Relaxed structures: Fm-3m LaTe(100) on Fm-3m NaF(100)

5 cells of LaTe(100) on 10 of NaF(100), with [031] along [01-2]; the film is strained by −0.6% and −0.6% in the plane and +0.4% along its normal. The learned potential PET-MAD placed the film on the substrate, for up to three pairs of terminations. DFT then relaxed up to 6 Å on each side of the interface, with the rest of the substrate held and the rest of the film rigid, and the same atoms of each slab alone.

The interface (80 F, 20 La, 80 Na and 20 Te atoms), relaxed in r2SCAN+rVV10:
200
Lattice="3.2144 9.6432 0 -9.6432 3.2144 0 0 0 43.2" pbc="T T F"
F -9.641 3.213 7.014
F -6.427 3.213 7.014
F -3.212 3.213 7.014
F 0.002 3.213 7.014
F -6.427 6.427 7.014
F -3.212 6.427 7.014
F 0.002 6.427 7.014
F -6.427 9.641 7.014
F -3.212 9.641 7.014
F 0.002 9.641 7.014
Na -1.607 1.605 7.051
Na -8.035 4.819 7.051
Na -4.821 4.819 7.051
Na -1.607 4.819 7.051
Na -8.035 8.033 7.051
Na -4.821 8.033 7.051
Na -1.607 8.033 7.051
Na 1.608 8.033 7.051
Na -4.821 11.248 7.051
Na -1.607 11.248 7.051
F -4.814 1.611 9.331
F -1.6 1.611 9.331
Na -9.637 3.217 9.325
Na -6.423 3.217 9.325
Na -3.209 3.217 9.325
Na 0.006 3.217 9.325
F -8.028 4.825 9.331
F -4.814 4.825 9.331
F -1.6 4.825 9.331
Na -6.423 6.432 9.325
Na -3.209 6.432 9.325
Na 0.006 6.432 9.325
F -8.028 8.04 9.331
F -4.814 8.04 9.331
F -1.6 8.04 9.331
F 1.615 8.04 9.331
Na -6.423 9.646 9.325
Na -3.209 9.646 9.325
Na 0.006 9.646 9.325
F -4.814 11.254 9.331
F 0 0 11.619
Na -4.822 1.607 11.619
Na -1.607 1.607 11.619
F -6.429 3.214 11.619
F -3.214 3.214 11.619
F 0 3.214 11.619
Na -8.036 4.822 11.619
Na -4.822 4.822 11.619
Na -1.607 4.822 11.619
Na 1.607 4.822 11.619
F -6.429 6.429 11.619
F -3.214 6.429 11.619
F 0 6.429 11.619
Na -4.822 8.036 11.619
Na -1.607 8.036 11.619
Na 1.607 8.036 11.619
F -6.429 9.643 11.619
F -3.214 9.643 11.619
F 0 9.643 11.619
Na -4.822 11.25 11.619
Na 0 0 13.892
F -4.822 1.607 13.892
F -1.607 1.607 13.892
Na -6.429 3.214 13.892
Na -3.214 3.214 13.892
Na 0 3.214 13.892
F -8.036 4.822 13.892
F -4.822 4.822 13.892
F -1.607 4.822 13.892
F 1.607 4.822 13.892
Na -6.429 6.429 13.892
Na -3.214 6.429 13.892
Na 0 6.429 13.892
F -4.822 8.036 13.892
F -1.607 8.036 13.892
F 1.607 8.036 13.892
Na -6.429 9.643 13.892
Na -3.214 9.643 13.892
Na 0 9.643 13.892
F -4.822 11.25 13.892
F 0 0 16.165
Na -4.822 1.607 16.165
Na -1.607 1.607 16.165
F -6.429 3.214 16.165
F -3.214 3.214 16.165
F 0 3.214 16.165
Na -8.036 4.822 16.165
Na -4.822 4.822 16.165
Na -1.607 4.822 16.165
Na 1.607 4.822 16.165
F -6.429 6.429 16.165
F -3.214 6.429 16.165
F 0 6.429 16.165
Na -4.822 8.036 16.165
Na -1.607 8.036 16.165
Na 1.607 8.036 16.165
F -6.429 9.643 16.165
F -3.214 9.643 16.165
F 0 9.643 16.165
Na -4.822 11.25 16.165
Na -6.429 3.218 18.411
F -8.051 4.837 18.427
F -4.809 4.84 18.427
F -4.834 11.239 18.425
F -1.593 11.241 18.425
F -1.607 1.611 18.462
Na -3.207 3.224 18.456
Na -0.006 3.222 18.484
F -1.589 4.845 18.497
F 1.587 4.843 18.496
Na -6.435 6.439 18.456
Na -3.21 6.438 18.485
Na 0 6.432 18.465
F -4.822 8.039 18.462
F -1.587 8.021 18.497
F 1.589 8.019 18.495
Na -6.433 9.639 18.483
Na -3.208 9.638 18.454
Na 0.006 9.642 18.483
Na 3.207 9.641 18.455
F -6.429 3.222 20.605
Na -4.819 1.606 20.685
F -3.186 3.226 20.721
Na -8.039 4.836 20.691
Na -4.814 4.831 20.692
F -6.433 6.465 20.722
F -3.211 9.621 20.718
F 3.185 9.647 20.719
Na -4.83 11.254 20.684
Na -1.607 1.615 20.769
F 0.011 3.287 20.826
Na -1.608 4.812 20.826
F -3.15 6.425 20.827
Na -8.019 8.043 20.821
Na -4.823 8.043 20.769
Na -1.624 8.044 20.826
Na 1.608 8.06 20.818
F -0.01 9.586 20.822
F -6.495 9.661 20.824
F 0.001 6.436 21.148
Na -6.428 3.221 22.844
F -1.697 11.232 22.846
F -4.85 11.351 22.846
F -4.796 4.741 22.859
F -7.944 4.858 22.857
F -1.606 1.619 22.954
F -4.824 8.05 22.955
Na -3.297 3.112 23.093
Na -9.56 3.336 23.088
Na -6.318 6.359 23.097
Na -3.328 9.739 23.083
Na 0.071 3.138 23.246
Na -3.302 6.373 23.243
Na -6.342 9.73 23.246
Na -0.074 9.743 23.24
Na -0.004 6.448 23.487
F -1.653 4.62 23.721
F -7.814 8.011 23.727
F -1.824 8.1 23.704
F 1.65 8.279 23.722
Te -3.839 1.373 26.117
Te 0.608 1.934 26.13
Te -4.535 5.864 26.127
Te -5.109 10.307 26.129
La -1.934 3.973 26.362
Te -0.002 6.469 26.425
La -7.147 7.751 26.367
La -2.495 8.4 26.364
La 1.915 8.977 26.363
La -6.428 3.272 26.59
La -3.884 1.355 29.42
La -8.98 5.193 29.43
La -4.519 5.819 29.426
La -5.141 10.367 29.429
Te -1.921 3.907 29.594
La -0.001 6.494 29.596
Te -7.064 7.785 29.596
Te -2.591 8.404 29.592
Te 1.915 9.075 29.593
Te -6.435 3.269 29.693
Te -3.861 1.348 32.724
Te 0.639 1.991 32.724
Te -4.504 5.848 32.724
Te -0.004 6.491 32.724
Te -5.147 10.348 32.724
La -6.433 3.275 32.884
La -1.933 3.918 32.884
La -7.076 7.775 32.884
La -2.575 8.418 32.884
La 1.925 9.061 32.884
La -3.854 1.348 35.804
La 0.646 1.991 35.804
La -4.497 5.848 35.804
La 0.003 6.491 35.804
La -5.14 10.349 35.804
Te -6.426 3.276 36.226
Te -1.925 3.919 36.226
Te -7.069 7.776 36.226
Te -2.568 8.419 36.226
Te 1.932 9.062 36.226

The strained slab of Fm-3m LaTe(100) alone (20 La and 20 Te atoms), relaxed in r2SCAN+rVV10:
40
Lattice="3.2144 9.6432 0 -9.6432 3.2144 0 0 0 24" pbc="T T F"
Te -3.869 1.392 6.905
Te 0.631 2.035 6.905
Te -4.512 5.892 6.905
Te -0.012 6.535 6.905
Te -5.155 10.392 6.905
La -6.441 3.321 7.36
La -1.941 3.963 7.36
La -7.084 7.821 7.36
La -2.584 8.464 7.36
La 1.917 9.106 7.36
La -3.871 1.393 10.232
La 0.629 2.036 10.232
La -4.514 5.893 10.232
La -0.014 6.536 10.232
La -5.157 10.393 10.232
Te -6.443 3.321 10.488
Te -1.943 3.964 10.488
Te -7.086 7.821 10.488
Te -2.586 8.464 10.488
Te 1.915 9.107 10.488
Te -3.871 1.395 13.544
Te 0.629 2.038 13.544
Te -4.514 5.895 13.544
Te -0.013 6.538 13.544
Te -5.157 10.395 13.544
La -6.442 3.322 13.704
La -1.942 3.965 13.704
La -7.085 7.822 13.704
La -2.585 8.465 13.704
La 1.915 9.108 13.704
La -3.863 1.396 16.625
La 0.637 2.039 16.625
La -4.506 5.896 16.625
La -0.006 6.539 16.625
La -5.149 10.396 16.625
Te -6.435 3.323 17.046
Te -1.935 3.966 17.046
Te -7.078 7.824 17.046
Te -2.578 8.466 17.046
Te 1.923 9.109 17.046
